Relaxed surfaces of FeCo3Ni3 (P63/m)

Miller indices refer to the conventional cell with roughly a = 6.6 Å, c = 4.0 Å. A slab's termination, or an adsorbate's site, needn't be the most stable one. Unless it was free, the lattice is the bulk crystal's, which may come from another functional.

A (0001) slab (18 Co, 6 Fe and 18 Ni atoms, net moment 63.1 μB), relaxed in r2SCAN:
42
Lattice="6.5604 0 0 -3.2802 5.6815 0 0 0 24.2059" pbc="T T F"
Co 5.181 0.231 7.141
Co 0.89 1.079 7.141
Fe 3.28 1.894 7.105
Ni -0.936 2.734 7.058
Ni 1.38 3.504 7.058
Co 3.769 4.372 7.141
Ni -0.445 5.125 7.058
Ni 3.734 0.535 9.071
Co -0.473 1.328 9.074
Ni 1.877 2.18 9.071
Ni 4.23 2.966 9.071
Fe 0 3.788 9.071
Co 2.367 4.608 9.074
Co -1.893 5.427 9.074
Co 5.176 0.258 11.107
Co 0.916 1.07 11.107
Fe 3.28 1.894 11.098
Ni -0.945 2.71 11.091
Ni 1.405 3.508 11.091
Co 3.749 4.354 11.107
Ni -0.461 5.144 11.091
Ni 3.741 0.537 13.115
Co -0.469 1.328 13.099
Ni 1.875 2.173 13.115
Ni 4.225 2.971 13.115
Fe 0 3.788 13.108
Co 2.365 4.611 13.099
Co -1.896 5.424 13.099
Co 5.174 0.254 15.132
Co 0.914 1.074 15.132
Fe 3.28 1.894 15.134
Ni -0.95 2.715 15.135
Ni 1.404 3.501 15.135
Co 3.753 4.353 15.132
Ni -0.454 5.146 15.135
Ni 3.725 0.557 17.148
Co -0.489 1.31 17.065
Ni 1.9 2.177 17.148
Ni 4.216 2.947 17.148
Fe 0 3.788 17.101
Co 2.39 4.603 17.065
Co -1.901 5.45 17.065

A (21-30) slab (30 Co, 10 Fe and 30 Ni atoms, net moment 104.7 μB), relaxed in r2SCAN:
70
Lattice="4.0263 0 0 0 17.3572 0 0 0 23.489" pbc="T T F"
Ni 3.02 2.485 7.105
Ni 3.02 0.038 7.17
Co 3.02 4.96 7.193
Ni 3.02 7.432 7.169
Co 3.02 9.889 7.185
Co 3.02 12.361 7.245
Fe 3.02 14.895 7.161
Fe 1.007 1.247 7.796
Co 1.007 3.758 7.812
Co 1.007 6.19 7.809
Ni 1.007 8.673 7.751
Co 1.007 11.141 7.824
Ni 1.007 13.634 7.769
Ni 1.007 16.131 7.773
Ni 3.02 1.273 9.213
Co 3.02 3.741 9.207
Co 3.02 6.151 9.241
Ni 3.02 13.654 9.239
Co 3.02 16.135 9.241
Fe 3.02 8.668 9.255
Ni 3.02 11.134 9.27
Co 1.007 4.955 9.926
Ni 1.007 9.898 9.943
Co 1.007 14.915 9.935
Ni 1.007 2.484 9.955
Ni 1.007 7.428 9.963
Fe 1.007 12.397 9.951
Co 1.007 17.352 9.965
Fe 3.02 2.477 11.392
Ni 3.02 4.946 11.386
Ni 3.02 7.432 11.387
Co 3.02 9.922 11.428
Ni 3.02 12.399 11.406
Co 3.02 14.905 11.37
Co 3.02 17.349 11.368
Ni 1.007 1.246 12.102
Ni 1.007 3.733 12.103
Fe 1.007 6.201 12.097
Co 1.007 8.687 12.121
Co 1.007 11.131 12.119
Ni 1.007 13.637 12.083
Co 1.007 16.114 12.061
Ni 3.02 1.251 13.526
Ni 3.02 6.194 13.534
Co 3.02 8.684 13.524
Fe 3.02 13.639 13.538
Ni 3.02 16.137 13.546
Co 3.02 3.724 13.563
Co 3.02 11.121 13.554
Fe 1.007 0.01 14.234
Co 1.007 2.528 14.248
Co 1.007 9.901 14.248
Ni 1.007 14.901 14.219
Co 1.007 4.937 14.282
Ni 1.007 7.406 14.276
Ni 1.007 12.382 14.25
Ni 3.02 0.005 15.738
Co 3.02 2.489 15.68
Co 3.02 4.921 15.677
Fe 3.02 7.431 15.693
Ni 3.02 9.905 15.716
Ni 3.02 12.402 15.72
Co 3.02 14.895 15.665
Co 1.007 13.675 16.244
Ni 1.007 1.247 16.32
Co 1.007 3.718 16.296
Ni 1.007 8.641 16.319
Fe 1.007 11.14 16.328
Co 1.007 16.147 16.304
Ni 1.007 6.193 16.384

A (21-31) slab (36 Co, 12 Fe and 36 Ni atoms, net moment 126.6 μB), relaxed in r2SCAN:
84
Lattice="7.6974 0 0 -1.4165 10.2897 0 0 0 23.9743" pbc="T T F"
Fe 4.406 0.373 7.126
Ni 6.401 1.826 7.132
Ni 0.674 3.299 7.13
Co 2.692 4.674 7.15
Ni 4.663 6.234 7.135
Co 0.958 9.11 7.142
Co -1.043 7.726 7.195
Ni 2.112 1.306 7.383
Ni 4.139 2.775 7.4
Fe 6.109 4.249 7.416
Co 0.429 5.782 7.431
Co 2.412 7.193 7.426
Ni 4.385 8.647 7.389
Co -1.347 10.164 7.442
Co 5.991 0.254 9
Co 0.251 1.717 8.997
Fe 2.278 3.182 8.996
Ni 4.274 4.668 8.974
Ni 6.267 6.128 8.98
Co 0.571 7.615 8.981
Ni 2.566 9.079 8.968
Co 0.286 10.051 9.244
Ni 3.712 1.217 9.272
Co 5.714 2.675 9.305
Ni 0.014 4.163 9.282
Ni 2.022 5.622 9.292
Fe 4.01 7.107 9.29
Co 6.024 8.592 9.288
Co 7.572 0.186 10.869
Ni 1.877 1.641 10.886
Co 3.889 3.113 10.904
Co 5.849 4.563 10.893
Fe 0.164 6.052 10.886
Ni 2.157 7.523 10.878
Ni 4.159 8.993 10.886
Co 5.334 1.158 11.192
Co 7.292 2.61 11.185
Ni 1.607 4.073 11.193
Co 3.609 5.534 11.215
Ni 5.609 7.022 11.187
Ni -0.085 8.497 11.196
Fe 1.904 9.962 11.188
Ni 1.464 0.086 12.779
Ni 3.468 1.561 12.787
Co 5.468 3.049 12.759
Ni -0.228 4.51 12.781
Co 1.784 5.973 12.789
Co 3.742 7.425 12.782
Fe 5.756 8.911 12.786
Ni 6.92 1.061 13.096
Fe 1.215 2.532 13.088
Co 3.227 4.02 13.082
Co 5.187 5.47 13.07
Ni -0.498 6.942 13.089
Co 1.504 8.397 13.105
Ni 3.501 9.88 13.088
Fe 5.066 1.476 14.684
Ni 7.055 2.962 14.682
Ni 1.365 4.42 14.693
Co 3.363 5.909 14.669
Ni 5.364 7.367 14.703
Co -0.323 8.822 14.73
Co 1.636 10.281 14.686
Co 0.809 0.968 14.994
Ni 2.809 2.455 14.994
Ni 4.803 3.915 15
Fe 6.798 5.401 14.978
Co 1.128 6.867 14.978
Co 3.085 8.329 14.974
Ni 5.094 9.794 15.006
Co 6.664 1.39 16.549
Co 0.95 2.802 16.543
Co 1.309 8.709 16.533
Fe 2.967 4.334 16.558
Ni 4.937 5.809 16.574
Ni -0.733 7.277 16.592
Ni 3.275 10.226 16.585
Co 2.422 0.857 16.78
Ni 4.413 2.35 16.839
Co 6.385 3.91 16.825
Ni 0.705 5.285 16.844
Ni 2.676 6.757 16.843
Fe 4.67 8.21 16.848
Co -0.995 9.763 16.832

A (10-10) slab (12 Co, 4 Fe and 12 Ni atoms, net moment 42.3 μB), relaxed in r2SCAN with the first 12 atoms held:
28
Lattice="4.0263 0 0 0 6.5604 0 0 0 24.9345" pbc="T T F"
Ni 1.007 6.098 10.319
Co 3.02 4.663 10.602
Co 1.007 1.897 11.113
Ni 3.02 0.462 11.397
Co 1.007 4.193 11.928
Co 3.02 2.81 12.183
Fe 1.007 0 12.751
Ni 3.02 5.156 13.028
Ni 1.007 2.338 13.567
Ni 3.02 0.942 13.829
Ni 1.007 4.685 14.368
Fe 3.02 3.28 14.645
Fe 1.007 3.219 7.208
Ni 3.02 1.828 7.406
Ni 1.007 5.64 7.908
Ni 3.02 4.199 8.104
Ni 1.007 1.377 8.695
Fe 3.02 6.508 8.944
Co 1.007 3.773 9.523
Co 3.02 2.358 9.763
Co 1.007 0.463 15.215
Co 3.02 5.65 15.46
Ni 1.007 2.818 16.056
Co 3.02 1.392 16.31
Co 1.007 5.125 16.815
Ni 3.02 3.746 17.038
Co 1.007 0.875 17.517
Co 3.02 6.104 17.751
